Relaxed surfaces of Hg2CdTeSe2 (Cmc21)

Miller indices refer to the conventional cell with roughly a = 13.5 Å, b = 7.8 Å, c = 7.4 Å. A slab's termination, or an adsorbate's site, needn't be the most stable one. Unless it was free, the lattice is the bulk crystal's, which may come from another functional.

A (100) slab (4 Cd, 8 Hg, 8 Se and 4 Te atoms), relaxed in RPBE with the first 16 atoms held:
24
Lattice="7.4981 0 0 0 7.9233 0 0 0 25.904" pbc="T T F"
Se 6.506 1.463 5.892
Se 2.757 6.46 5.892
Hg 4.044 0.755 6.429
Hg 0.295 7.169 6.429
Te 2.681 2.601 8.234
Te 6.43 5.322 8.234
Cd 7.257 2.531 8.282
Cd 3.508 5.392 8.282
Hg 3.647 1.312 10.633
Se 6.438 1.307 10.573
Se 2.689 6.616 10.573
Hg 7.396 6.611 10.633
Hg 7.396 2.649 12.771
Se 2.689 2.655 12.831
Hg 3.647 5.274 12.771
Se 6.438 5.269 12.831
Cd 3.511 1.444 15.129
Cd 7.252 6.489 15.127
Te 6.429 1.357 15.167
Te 2.675 6.574 15.164
Hg 0.29 3.201 16.971
Hg 4.028 4.734 16.965
Se 2.755 2.508 17.515
Se 6.498 5.417 17.51

A (100) slab with Hg4Se4 beyond the crystal's formula (2 Cd, 8 Hg, 8 Se and 2 Te atoms), relaxed in r2SCAN+rVV10:
20
Lattice="7.2614 0 0 0 7.6571 0 0 0 23.1424" pbc="T T F"
Se 6.282 1.348 7.032
Se 2.651 6.309 7.032
Hg 3.863 0.815 7.763
Hg 0.232 6.842 7.763
Hg 7.198 2.5 9.227
Hg 3.568 5.157 9.227
Se 2.634 2.596 9.303
Se 6.265 5.061 9.303
Te 6.205 1.29 11.571
Cd 3.358 1.454 11.571
Cd 6.989 6.203 11.571
Te 2.575 6.367 11.571
Se 2.634 2.596 13.839
Se 6.265 5.061 13.839
Hg 7.198 2.5 13.915
Hg 3.568 5.157 13.915
Hg 3.863 0.815 15.379
Hg 0.232 6.842 15.379
Se 6.282 1.348 16.11
Se 2.651 6.309 16.11

A (100) slab (4 Cd, 8 Hg, 8 Se and 4 Te atoms), relaxed in r2SCAN+rVV10:
24
Lattice="7.2614 0 0 0 7.6571 0 0 0 25.5487" pbc="T T F"
Se 6.305 1.459 7.105
Se 2.674 6.198 7.105
Hg 3.94 0.687 7.705
Hg 0.309 6.97 7.705
Te 2.581 2.486 9.429
Te 6.212 5.171 9.429
Cd 7.002 2.458 9.451
Cd 3.372 5.2 9.451
Se 6.225 1.276 11.684
Se 2.594 6.381 11.684
Hg 3.542 1.24 11.753
Hg 7.172 6.417 11.753
Hg 7.172 2.588 13.796
Hg 3.542 5.069 13.796
Se 2.594 2.553 13.865
Se 6.225 5.104 13.865
Te 6.212 1.342 16.12
Cd 3.372 1.371 16.097
Te 2.581 6.315 16.12
Cd 7.002 6.286 16.097
Hg 0.309 3.142 17.844
Hg 3.94 4.515 17.844
Se 2.674 2.37 18.443
Se 6.305 5.287 18.443

A (100) slab with Hg2 beyond the crystal's formula (8 Cd, 18 Hg, 16 Se and 8 Te atoms), relaxed in r2SCAN+rVV10:
50
Lattice="7.6571 0 0 0 14.5228 0 0 0 29.7164" pbc="T T F"
Hg 1.097 8.749 7.929
Se 5.268 8.295 9.105
Se 5.245 1.05 9.173
Se 2.385 4.732 9.159
Se 2.404 11.916 9.174
Hg 4.507 3.435 9.76
Hg 3.024 7.167 9.77
Hg 4.584 10.679 9.765
Hg 3.096 14.308 9.814
Cd 6.292 7.596 11.427
Cd 6.277 0.349 11.495
Te 1.331 1.16 11.533
Cd 1.396 4.014 11.494
Te 6.325 4.761 11.497
Cd 1.397 11.196 11.507
Te 6.346 12.028 11.509
Te 1.348 8.373 11.688
Se 5.108 1.103 13.748
Se 5.134 8.39 13.687
Se 2.574 12.009 13.747
Hg 2.587 0.171 13.849
Hg 5.107 3.784 13.834
Se 2.583 4.724 13.763
Hg 5.097 11.08 13.852
Hg 2.672 7.382 13.999
Hg 6.501 7.382 15.717
Hg 6.416 0.171 15.867
Hg 1.279 3.784 15.882
Hg 1.268 11.08 15.864
Se 1.279 1.103 15.968
Se 6.411 4.724 15.953
Se 1.305 8.39 16.029
Se 6.403 12.009 15.97
Te 5.177 8.373 18.029
Cd 2.449 0.349 18.221
Te 5.159 1.16 18.184
Cd 5.225 4.014 18.223
Te 2.497 4.761 18.219
Cd 5.226 11.196 18.21
Te 2.518 12.028 18.207
Cd 2.464 7.596 18.29
Hg 6.853 7.167 19.946
Hg 6.925 14.308 19.902
Hg 0.679 3.435 19.957
Hg 0.756 10.679 19.952
Se 1.417 1.05 20.543
Se 6.232 11.916 20.543
Se 6.213 4.732 20.557
Se 1.44 8.295 20.611
Hg 4.926 8.749 21.787

A (100) slab with Hg10Se8 beyond the crystal's formula (4 Cd, 18 Hg, 16 Se and 4 Te atoms), relaxed in r2SCAN+rVV10:
42
Lattice="7.6571 0 0 0 14.5228 0 0 0 32.175" pbc="T T F"
Hg 4.987 1.384 10.306
Se 1.448 0.911 11.522
Se 6.372 11.81 11.518
Se 6.368 4.533 11.554
Se 1.406 8.175 11.555
Hg 6.871 14.27 12.17
Hg 0.884 3.325 12.259
Hg 6.905 6.957 12.294
Hg 0.871 10.601 12.276
Hg 2.588 0.007 13.726
Hg 2.577 7.247 13.739
Hg 5.221 10.911 13.719
Hg 5.22 3.591 13.754
Se 2.662 4.547 13.812
Se 5.127 8.201 13.818
Se 2.658 11.827 13.813
Se 5.16 0.905 13.87
Cd 6.345 0.146 16.087
Te 1.397 0.988 16.087
Cd 1.513 3.84 16.087
Te 6.427 4.624 16.087
Cd 6.268 7.477 16.087
Te 1.365 8.232 16.087
Cd 1.544 11.078 16.087
Te 6.447 11.835 16.087
Se 5.16 0.905 18.305
Hg 2.588 0.007 18.449
Hg 5.22 3.591 18.421
Se 2.662 4.547 18.363
Hg 2.577 7.247 18.436
Se 5.127 8.201 18.357
Se 2.658 11.827 18.362
Hg 5.221 10.911 18.456
Hg 0.884 3.325 19.915
Hg 6.905 6.957 19.881
Hg 0.871 10.601 19.899
Hg 6.871 14.27 20.005
Se 6.368 4.533 20.621
Se 1.406 8.175 20.62
Se 1.448 0.911 20.653
Se 6.372 11.81 20.657
Hg 4.987 1.384 21.869

A (100) slab with Hg4 beyond the crystal's formula (8 Cd, 20 Hg, 16 Se and 8 Te atoms), relaxed in r2SCAN+rVV10:
52
Lattice="7.6571 0 0 0 14.5228 0 0 0 29.7164" pbc="T T F"
Hg 6.99 11.671 7.793
Hg 1.053 8.989 7.938
Se 2.399 4.867 9.135
Se 5.227 8.425 9.106
Se 2.5 12.068 9.139
Se 5.267 1.211 9.161
Hg 2.957 7.332 9.739
Hg 4.75 10.889 9.73
Hg 4.538 3.606 9.771
Hg 3.111 14.479 9.807
Cd 6.256 7.747 11.421
Cd 1.436 11.357 11.443
Cd 6.286 0.492 11.479
Te 1.344 1.298 11.535
Cd 1.408 4.15 11.463
Te 6.341 4.912 11.52
Te 6.38 12.179 11.62
Te 1.313 8.538 11.67
Se 5.12 1.254 13.741
Se 2.58 4.867 13.743
Se 5.105 8.52 13.697
Se 2.593 12.159 13.705
Hg 2.601 0.321 13.865
Hg 5.106 3.935 13.852
Hg 5.085 11.191 13.942
Hg 2.631 7.525 13.973
Hg 6.459 7.525 15.743
Hg 1.257 11.191 15.775
Hg 6.429 0.321 15.852
Hg 1.277 3.935 15.864
Se 1.291 1.254 15.976
Se 6.409 4.867 15.974
Se 1.276 8.52 16.02
Se 6.422 12.159 16.012
Te 5.142 8.538 18.046
Te 2.551 12.179 18.096
Cd 2.458 0.492 18.238
Te 5.173 1.298 18.182
Te 2.512 4.912 18.196
Cd 5.237 4.15 18.254
Cd 2.427 7.747 18.295
Cd 5.265 11.357 18.273
Hg 0.71 3.606 19.945
Hg 6.939 14.479 19.91
Hg 6.785 7.332 19.978
Hg 0.921 10.889 19.986
Se 1.439 1.211 20.555
Se 6.227 4.867 20.582
Se 1.398 8.425 20.611
Se 6.328 12.068 20.577
Hg 4.882 8.989 21.778
Hg 3.161 11.671 21.924

A (100) slab with H added as an adsorbate (4 Cd, 1 H, 8 Hg, 8 Se and 4 Te atoms), relaxed in RPBE with the first 16 atoms held:
25
Lattice="7.4981 0 0 0 7.9233 0 0 0 25.904" pbc="T T F"
Se 6.506 1.463 5.892
Se 2.757 6.46 5.892
Hg 4.044 0.755 6.429
Hg 0.295 7.169 6.429
Te 2.681 2.601 8.234
Te 6.43 5.322 8.234
Cd 7.257 2.531 8.282
Cd 3.508 5.392 8.282
Hg 3.647 1.312 10.633
Se 6.438 1.307 10.573
Se 2.689 6.616 10.573
Hg 7.396 6.611 10.633
Hg 7.396 2.649 12.771
Se 2.689 2.655 12.831
Hg 3.647 5.274 12.771
Se 6.438 5.269 12.831
Cd 3.667 1.441 15.036
Te 2.582 6.654 15.092
Te 6.518 1.315 15.199
Cd 7.148 6.382 15.212
Hg 4.093 5.159 16.909
Se 2.75 2.803 17.294
Se 6.494 5.606 17.713
Hg 6.969 2.818 17.778
H 3.734 2.195 18.224

A (100) slab with H added as an adsorbate (4 Cd, 1 H, 8 Hg, 8 Se and 4 Te atoms), relaxed in RPBE with the first 16 atoms held:
25
Lattice="7.4981 0 0 0 7.9233 0 0 0 25.904" pbc="T T F"
Se 6.506 1.463 5.892
Se 2.757 6.46 5.892
Hg 4.044 0.755 6.429
Hg 0.295 7.169 6.429
Te 2.681 2.601 8.234
Te 6.43 5.322 8.234
Cd 7.257 2.531 8.282
Cd 3.508 5.392 8.282
Hg 3.647 1.312 10.633
Se 6.438 1.307 10.573
Se 2.689 6.616 10.573
Hg 7.396 6.611 10.633
Hg 7.396 2.649 12.771
Se 2.689 2.655 12.831
Hg 3.647 5.274 12.771
Se 6.438 5.269 12.831
Te 6.197 1.098 14.94
Cd 3.17 1.414 15.17
Cd 7.376 6.28 15.155
Te 2.745 6.468 15.25
H 6.803 1.85 16.311
Hg 4.111 4.786 17.426
Se 2.905 2.224 17.738
Se 6.698 5.606 17.71
Hg 0.938 3.796 17.777

A (100) slab with C added as an adsorbate (1 C, 4 Cd, 8 Hg, 8 Se and 4 Te atoms), relaxed in RPBE with the first 16 atoms held:
25
Lattice="7.4981 0 0 0 7.9233 0 0 0 25.904" pbc="T T F"
Se 6.506 1.463 5.892
Se 2.757 6.46 5.892
Hg 4.044 0.755 6.429
Hg 0.295 7.169 6.429
Te 2.681 2.601 8.234
Te 6.43 5.322 8.234
Cd 7.257 2.531 8.282
Cd 3.508 5.392 8.282
Hg 3.647 1.312 10.633
Se 6.438 1.307 10.573
Se 2.689 6.616 10.573
Hg 7.396 6.611 10.633
Hg 7.396 2.649 12.771
Se 2.689 2.655 12.831
Hg 3.647 5.274 12.771
Se 6.438 5.269 12.831
Te 2.512 6.925 14.889
Cd 3.783 1.736 15.136
Cd 7.021 6.501 15.197
Te 6.611 1.43 15.282
C 6.936 5.118 17.03
Hg 3.711 5.773 17
Hg 1.078 3.795 17.282
Se 3.224 2.603 17.626
Se 5.737 4.945 18.362

A (313) slab (10 Cd, 20 Hg, 20 Se and 10 Te atoms), relaxed in r2SCAN+rVV10 with the first 24 atoms held:
60
Lattice="13.26 0 0 6.6225 13.5831 0 0 0 25.1621" pbc="T T F"
Cd 11.179 4.796 11.133
Hg 15.472 5.025 11.223
Hg 6.569 4.934 11.281
Te 17.68 9.599 11.432
Se 8.832 9.664 11.446
Cd 15.336 11.175 11.394
Se 13.215 9.61 11.48
Hg 6.686 11.25 11.582
Hg 11.043 11.158 11.64
Te 2.208 2.272 11.771
Se 6.672 2.31 11.802
Se 11.056 2.257 11.835
Cd 4.552 1.562 13.179
Hg 13.202 1.7 13.327
Hg 8.844 1.791 13.269
Cd 8.708 7.942 13.44
Se 6.588 6.377 13.526
Te 11.052 6.365 13.477
Se 15.464 6.43 13.492
Hg 13.318 8.016 13.627
Hg 4.416 7.925 13.685
Te 15.463 12.621 13.816
Se 6.667 12.66 13.847
Se 11.051 12.607 13.881
Se 6.758 8.452 7.708
Hg 6.618 10.791 8.399
Te 11.064 12.435 9.069
Se 15.265 12.632 9.145
Se 6.427 13.043 9.392
Te 8.844 5.081 9.505
Se 13.319 5.161 9.519
Cd 5.014 7.651 9.519
Se 4.398 5.201 9.694
Hg 8.549 7.724 9.753
Cd 2.254 0.217 9.954
Hg 6.47 0.373 10.102
Hg 10.272 0.528 10.245
Hg 13.189 7.471 10.263
Hg 6.879 4.246 15.145
Cd 17.775 11.877 15.312
Se 9.206 3.296 15.417
Hg 8.858 11.839 15.429
Te 4.37 3.266 15.477
Hg 13.131 11.837 15.485
Se 13.429 3.109 15.561
Cd 15.353 5.015 15.764
Te 8.633 9.201 15.949
Se 4.875 9.32 15.865
Se 13.473 9.307 15.928
Hg 11.775 4.732 16.586
Cd 11.183 8.242 16.604
Cd 8.785 1.133 16.79
Hg 4.476 0.968 17.036
Hg 16.235 8.14 16.982
Hg 13.337 0.882 17.093
Se 13.329 13.416 17.615
Se 8.933 13.331 17.661
Te 17.605 13.3 17.757
Se 10.407 6.199 17.951
Te 14.861 6.232 18.143

A (113) slab (10 Cd, 20 Hg, 20 Se and 10 Te atoms), relaxed in r2SCAN+rVV10 with the first 21 atoms held:
60
Lattice="7.6528 0 0 3.8134 21.1741 0 0 0 25.5093" pbc="T T F"
Cd 5.024 7.945 10.909
Te 6.378 5.466 10.951
Te 8.919 15.021 11.328
Hg 10.233 17.496 11.498
Se 2.569 3.448 11.737
Hg 1.345 5.818 11.897
Se 5.141 12.953 12.132
Hg 6.3 15.361 12.278
Se 6.334 1.338 12.508
Hg 5.064 3.683 12.676
Se 8.906 10.843 12.903
Cd 2.62 13.098 12.893
Cd 1.202 1.717 13.182
Te 6.369 20.412 13.224
Te 5.097 8.793 13.601
Hg 6.411 11.268 13.772
Se 10.213 18.394 14.011
Hg 8.989 20.764 14.17
Se 1.319 6.725 14.406
Hg 2.478 9.133 14.551
Se 6.325 16.284 14.781
Se 10.144 15.836 7.047
Se 1.395 4.068 7.409
Se 6.338 13.588 7.837
Se 5.083 2.067 8.134
Te 2.515 11.623 8.421
Hg 4.719 15.428 8.387
Hg 9.431 17.746 8.385
Cd 8.789 14.046 8.645
Cd 6.789 3.888 8.68
Hg 2.044 6.027 8.713
Te 5.087 21.151 8.722
Hg 2.711 2.311 9.241
Se 6.268 9.546 9.295
Hg 5.049 11.895 9.543
Hg 6.523 0.691 9.853
Se 8.883 19.419 10.108
Hg 8.513 10.41 10.218
Se 2.43 7.784 10.388
Se 5.045 17.037 10.568
Cd 6.211 19.413 10.551
Hg 5.004 18.64 14.994
Se 5.187 4.884 15.108
Hg 2.599 4.694 15.395
Te 10.14 14.438 15.453
Cd 6.633 7.359 15.555
Hg 5.226 14.104 15.775
Cd 8.694 17.016 15.77
Te 1.07 2.539 15.99
Hg 5.555 2.624 16.081
Se 6.459 11.978 16.411
Hg 9.36 12.094 16.473
Cd 2.601 0.384 16.724
Se 5.231 0.281 16.807
Se 2.326 9.775 17.155
Cd 4.941 9.897 17.261
Se 5.59 19.251 17.53
Hg 10.84 18.839 17.975
Te 6.426 7.847 18.178
Te 8.589 17.647 18.433

A (023) slab (10 Cd, 20 Hg, 20 Se and 10 Te atoms), relaxed in r2SCAN+rVV10 with the first 24 atoms held:
60
Lattice="13.2525 0 0 6.6263 13.5886 0 0 0 24.3437" pbc="T T F"
Cd 13.253 3.69 11.016
Hg 4.355 3.641 11.282
Hg 8.897 3.641 11.282
Te 6.626 8.309 11.432
Se 11.007 8.308 11.488
Se 15.498 8.308 11.488
Cd 13.253 9.691 11.518
Hg 8.897 9.951 11.588
Hg 17.608 9.951 11.588
Se 4.381 1.02 11.8
Se 8.871 1.02 11.8
Te 13.253 0.969 11.777
Cd 6.626 0.453 13.062
Hg 2.271 0.405 13.328
Hg 10.981 0.405 13.328
Se 4.381 5.072 13.534
Se 8.871 5.072 13.534
Te 13.253 5.072 13.478
Cd 6.626 6.455 13.563
Hg 10.981 6.715 13.633
Hg 15.524 6.715 13.633
Te 13.253 11.322 13.823
Se 8.871 11.372 13.846
Se 17.634 11.372 13.846
Te 13.253 1.17 7.077
Se 4.384 1.093 7.286
Se 8.868 1.093 7.286
Te 13.253 7.638 7.387
Se 4.401 7.337 7.499
Se 8.851 7.337 7.499
Cd 6.626 2.195 7.914
Hg 2.272 2.369 8.112
Hg 10.981 2.369 8.112
Hg 8.907 9.64 8.291
Hg 17.598 9.64 8.291
Cd 6.626 6.96 8.893
Hg 11.202 6.992 8.986
Hg 15.303 6.992 8.986
Te 13.253 11.203 9.125
Cd 6.626 13.084 9.301
Hg 11.439 13.237 9.482
Hg 15.066 13.237 9.482
Se 8.927 11.759 9.555
Se 17.578 11.759 9.555
Se 2.242 4.342 9.814
Te 6.626 4.256 9.758
Se 11.01 4.342 9.814
Cd 6.626 10.121 14.669
Hg 10.942 10.138 14.806
Hg 15.563 10.138 14.806
Cd 13.253 2.745 15.025
Hg 4.369 2.94 15.033
Hg 8.884 2.94 15.033
Se 2.219 1.609 15.695
Te 6.626 1.556 15.721
Se 11.033 1.609 15.695
Te 6.626 7.821 15.991
Cd 13.253 7.827 16.098
Se 10.763 7.911 16.077
Se 15.742 7.911 16.077

A (110) slab (4 Cd, 8 Hg, 8 Se and 4 Te atoms), relaxed in r2SCAN+rVV10:
24
Lattice="7.2614 0 0 0 7.6528 0 0 0 25.4355" pbc="T T F"
Te 2.612 5.241 6.906
Se 6.275 2.506 7.044
Hg 3.822 2.932 7.785
Cd 0.08 4.705 7.902
Hg 7.195 1.3 9.18
Hg 3.605 6.377 9.226
Se 2.623 1.257 9.412
Se 6.274 6.428 9.537
Se 2.63 5.16 11.484
Te 6.222 2.544 11.559
Cd 3.39 2.626 11.558
Hg 7.225 5.165 11.779
Hg 3.594 6.301 13.657
Cd 7.02 1.188 13.878
Te 2.592 1.27 13.876
Se 6.26 6.306 13.952
Se 2.644 5.038 15.899
Se 6.254 2.556 16.024
Hg 7.236 5.089 16.209
Hg 3.565 2.513 16.256
Cd 3.711 6.761 17.533
Hg 0.191 0.882 17.65
Se 2.644 1.308 18.392
Te 6.243 6.225 18.529

A (311) slab (8 Cd, 16 Hg, 16 Se and 8 Te atoms), relaxed in r2SCAN+rVV10 with the first 24 atoms held:
48
Lattice="10.5496 0 0 2.2192 10.3167 0 0 0 29.547" pbc="T T F"
Hg 6.336 2.26 12.106
Cd 3.45 5.447 12.142
Hg 11.254 9.155 12.201
Cd 4.914 9.805 12.573
Hg 7.933 6.318 12.699
Hg 10.631 2.896 12.795
Se 0.34 0.313 13.428
Se 8.159 3.742 13.372
Te 5.338 7.135 13.392
Te 4.689 0.935 13.953
Se 1.932 4.38 14.016
Se 9.751 7.809 13.96
Hg 11.334 6.296 15.491
Cd 8.448 9.483 15.527
Hg 3.483 2.874 15.587
Cd 7.692 3.524 15.959
Hg 0.162 0.037 16.084
Hg 5.08 6.932 16.18
Te 8.117 0.854 16.777
Se 5.338 4.349 16.813
Se 2.607 7.778 16.758
Se 1.98 1.529 17.345
Te 9.687 4.971 17.338
Se 6.93 8.416 17.401
Se 12.494 9.68 6.895
Hg 3.795 9.545 8.493
Cd 9.414 0.791 8.772
Te 10.91 2.923 9.916
Se 7.902 6.245 9.916
Se 5.714 9.984 10.009
Hg 3.084 2.304 10.109
Cd 10.43 5.7 10.059
Hg 8.473 8.64 10.05
Se 7.511 0.426 10.505
Se 4.951 3.935 10.524
Te 2.03 7.291 10.49
Hg 9.052 7.397 18.589
Hg 3.639 0.055 19.014
Cd 0.763 3.312 18.98
Hg 4.581 3.598 19.303
Cd 2.279 7.485 19.407
Hg 7.837 0.673 19.61
Se 10.514 8.448 20.34
Se 5.421 1.421 20.355
Te 2.514 4.893 20.472
Se 9.57 2.371 20.781
Te 4.423 8.751 20.835
Hg 0.578 0.478 20.956

A (113) slab (10 Cd, 20 Hg, 20 Se and 10 Te atoms), relaxed in r2SCAN+rVV10 with the first 22 atoms held:
60
Lattice="7.6528 0 0 3.8134 21.1741 0 0 0 25.5129" pbc="T T F"
Te 1.275 2.565 10.933
Hg 2.589 5.04 11.103
Se 6.391 12.166 11.342
Hg 5.167 14.536 11.502
Se 5.15 0.497 11.737
Hg 6.308 2.905 11.883
Se 2.503 10.056 12.113
Hg 8.886 12.401 12.281
Cd 2.629 0.642 12.498
Se 5.075 19.561 12.508
Te 6.378 7.956 12.829
Cd 5.024 10.435 12.787
Te 8.919 17.511 13.206
Hg 10.233 19.986 13.377
Se 2.569 5.938 13.616
Hg 8.997 8.308 13.776
Se 5.141 15.443 14.011
Hg 6.3 17.852 14.156
Se 6.334 3.828 14.387
Hg 5.064 6.173 14.555
Se 8.906 13.333 14.781
Cd 10.273 15.588 14.771
Se 5.328 12.827 7.038
Se 6.236 1.222 7.367
Se 9.035 10.649 7.841
Te 6.4 20.254 7.945
Cd 3.102 12.44 8.315
Te 5.188 8.714 8.391
Hg 5.935 14.775 8.361
Cd 0.86 1.083 8.605
Hg 5.577 3.152 8.704
Se 10.211 18.368 8.822
Hg 6.654 11.013 8.871
Hg 8.838 20.584 9.221
Se 1.49 6.569 9.304
Hg 2.644 8.964 9.522
Hg 4.877 18.925 9.857
Cd 6.778 7.228 10.081
Se 6.391 16.509 10.062
Se 5.211 4.88 10.418
Cd 9.041 16.758 10.449
Te 2.56 14.175 10.501
Te 2.488 2.049 15.024
Hg 5.192 1.694 15.388
Cd 1 4.724 15.395
Te 5.14 11.503 15.454
Hg 2.403 11.166 15.747
Hg 6.552 14.082 15.887
Se 10.409 20.814 15.983
Hg 5.765 20.856 16.069
Cd 6.381 9.222 16.312
Se 8.992 8.962 16.413
Cd 8.937 18.791 16.65
Se 6.304 18.545 16.787
Se 5.507 6.907 17.089
Hg 3.098 6.485 17.548
Te 9.751 16.327 17.53
Hg 4.657 15.921 17.945
Te 0.947 5.111 18.079
Se 6.728 14.698 18.35

A (112) slab (8 Cd, 16 Hg, 16 Se and 8 Te atoms), relaxed in r2SCAN+rVV10 with the first 17 atoms held:
48
Lattice="7.6528 0 0 -0.0086 15.1181 0 0 0 26.3224" pbc="T T F"
Cd 5.024 9.132 11.228
Hg 6.308 1.552 11.466
Te 6.378 6.688 11.642
Se 5.141 14.267 11.684
Cd 2.62 14.525 12.414
Hg 1.345 7.178 12.525
Se 2.569 4.811 12.724
Se 1.253 12.297 12.763
Hg 5.064 5.184 13.616
Hg 6.411 12.848 13.559
Se 6.334 2.841 13.803
Te 5.097 10.375 13.763
Cd 1.202 3.317 14.412
Hg 2.478 10.855 14.65
Te 2.555 0.873 14.827
Se 1.319 8.452 14.869
Cd 6.451 8.71 15.599
Te 5.08 6.73 7.019
Se 6.148 14.347 7.189
Te 2.504 12.181 8.047
Hg 5.889 8.965 8.131
Se 1.263 4.773 8.16
Hg 5.523 1.343 8.256
Cd 0.753 14.273 8.481
Hg 2.772 6.833 8.639
Cd 6.555 5.386 9.152
Hg 4.736 13.146 9.342
Se 4.988 3.242 9.711
Se 6.396 10.839 9.651
Hg 2.149 3.794 10.392
Hg 1.512 11.18 10.436
Te 1.273 1.016 10.47
Se 2.522 8.608 10.524
Hg 5.145 1.17 15.747
Se 4.689 6.702 15.696
Se 6.818 14.249 15.736
Te 0.758 4.584 16.917
Cd 5.518 12.367 16.905
Hg 5.248 4.66 17.029
Se 2.884 12.082 16.979
Hg 2.189 6.753 17.487
Hg 1.704 14.188 17.627
Cd 2.279 2.452 18.028
Se 4.896 2.466 18.125
Te 6.402 10.063 18.128
Hg 1.401 9.899 18.286
Se 3.36 8.46 18.852
Se 0.635 0.779 18.995

A (101) slab (8 Cd, 16 Hg, 16 Se and 8 Te atoms), relaxed in r2SCAN+rVV10 with the first 18 atoms held:
48
Lattice="7.6571 0 0 0 15.1115 0 0 0 26.2597" pbc="T T F"
Hg 1.243 5.486 11.375
Hg 2.585 13.042 11.375
Te 2.549 3.009 11.582
Te 1.28 10.565 11.582
Cd 5.255 3.399 12.293
Cd 6.231 10.955 12.293
Se 6.408 1.063 12.702
Se 5.078 8.619 12.702
Hg 1.243 1.503 13.558
Hg 2.585 9.058 13.558
Se 1.249 6.745 13.728
Se 2.579 14.301 13.728
Hg 6.414 7.231 14.559
Hg 5.072 14.787 14.559
Te 5.108 4.754 14.766
Te 6.378 12.31 14.766
Cd 2.402 5.144 15.477
Cd 1.426 12.699 15.477
Se 1.276 3.161 7.138
Se 2.553 10.717 7.138
Te 5.106 1.013 7.96
Te 6.38 8.568 7.96
Hg 2.061 5.225 8.205
Hg 1.767 12.78 8.205
Hg 6.665 3.179 8.575
Hg 4.821 10.735 8.575
Cd 2.618 1.768 9.046
Cd 1.211 9.324 9.046
Se 2.66 7.118 9.646
Se 1.168 14.674 9.646
Hg 5.987 0.037 10.373
Hg 5.498 7.593 10.373
Se 6.417 4.959 10.456
Se 5.069 12.514 10.456
Se 0.759 3.041 15.602
Se 3.07 10.596 15.602
Se 4.498 0.762 16.921
Se 6.988 8.318 16.921
Hg 1.417 1.063 16.989
Hg 2.411 8.619 16.989
Hg 5.845 2.723 17.667
Hg 5.641 10.279 17.667
Cd 5.571 6.221 17.857
Cd 5.914 13.777 17.857
Te 2.777 6.262 18.118
Te 1.052 13.817 18.118
Se 7.074 4.439 18.887
Se 4.412 11.995 18.887
